Relaxed crystal structures

CuSO4·H2O (P-1), relaxed in PBE:
{"group": "P-1", "cell": {"a": 5.052, "b": 5.311, "c": 7.866, "alpha": 107.63, "beta": 106.75, "gamma": 94}, "sites": [["Cu", "1a", 0, 0, 0], ["Cu", "1h", 0.5, 0.5, 0.5], ["H", "2i", 0.0266, 0.5704, 0.6894], ["H", "2i", 0.1617, 0.5991, 0.2357], ["S", "2i", 0.4032, 0.0545, 0.7516], ["O", "2i", 0.1489, 0.4421, 0.2792], ["O", "2i", 0.2808, 0.1459, 0.907], ["O", "2i", 0.3018, 0.177, 0.6069], ["O", "2i", 0.2791, 0.8587, 0.1654], ["O", "2i", 0.3351, 0.7509, 0.6722]]}

Ni(OH)2 (P-3m1), relaxed in PBE:
{"group": "P-3m1", "cell": {"a": 3.18, "c": 4.678}, "sites": [["Ni", "1a", 0, 0, 0], ["O", "2d", "1/3", "2/3", 0.2115], ["H", "2d", "1/3", "2/3", 0.4195]]}

CrO(OH) (Pnma), relaxed in PBE:
{"group": "Pnma", "cell": {"a": 9.902, "b": 2.955, "c": 4.514}, "sites": [["Cr", "4c", 0.1399, 0.25, 0.9495], ["O", "4c", 0.8051, 0.25, 0.3119], ["O", "4c", 0.943, 0.25, 0.7981], ["H", "4c", 0.9037, 0.25, 0.5889]]}

MgMnO2(OH)2 (Fdd2), relaxed in PBE:
{"group": "Fdd2", "cell": {"a": 9.777, "b": 8.624, "c": 6.022}, "sites": [["Mn", "8a", 0, 0, 0], ["Mg", "8a", 0, 0, 0.5028], ["O", "16b", 0.1666, 0.1253, 0.0185], ["O", "16b", 0.1803, 0.1201, 0.4851], ["H", "16b", 0.2425, 0.026, 0.4902]]}

MgMnO2(OH)2 (C2/m), relaxed in PBE:
{"group": "C2/m", "cell": {"a": 9.36, "b": 2.943, "c": 5.277, "beta": 99.18}, "sites": [["Mn", "2a", 0, 0, 0], ["Mg", "2d", 0, 0.5, 0.5], ["O", "4i", 0.1062, 0.5, 0.175], ["O", "4i", 0.1105, 0, 0.7176], ["H", "4i", 0.2193, 0, 0.7715]]}

MgMnO2(OH)2 (C2/c), relaxed in PBE:
{"group": "C2/c", "cell": {"a": 9.892, "b": 6.071, "c": 5.139, "beta": 108.8}, "sites": [["Mn", "4e", 0, 0.1084, 0.25], ["Mg", "4e", 0, 0.6275, 0.25], ["O", "8f", 0.1042, 0.1082, 0.6342], ["O", "8f", 0.1092, 0.6412, 0.6675], ["H", "8f", 0.2157, 0.6429, 0.744]]}

CaMnO2(OH)2 (C2/c), relaxed in PBE:
{"group": "C2/c", "cell": {"a": 9.995, "b": 6.681, "c": 5.318, "beta": 107.57}, "sites": [["Mn", "4e", 0, 0.099, 0.25], ["Ca", "4e", 0, 0.6349, 0.25], ["O", "8f", 0.1019, 0.092, 0.6203], ["O", "8f", 0.1145, 0.6679, 0.6957], ["H", "8f", 0.2184, 0.667, 0.7671]]}

Cr(SO4)(OH) (Cc), relaxed in PBE:
{"group": "Cc", "cell": {"a": 6.813, "b": 7.959, "c": 7.243, "beta": 117.31}, "sites": [["Cr", "4a", 0, 0.4993, 0], ["S", "4a", 0.0003, 0.1684, 0.2484], ["O", "4a", 0.1789, 0.0595, 0.4001], ["O", "4a", 0.8209, 0.0581, 0.1006], ["O", "4a", 0.0904, 0.2747, 0.1352], ["O", "4a", 0.9064, 0.2761, 0.36], ["O", "4a", 0.0049, 0.5934, 0.2521], ["H", "4a", 0.0973, 0.6942, 0.2928]]}
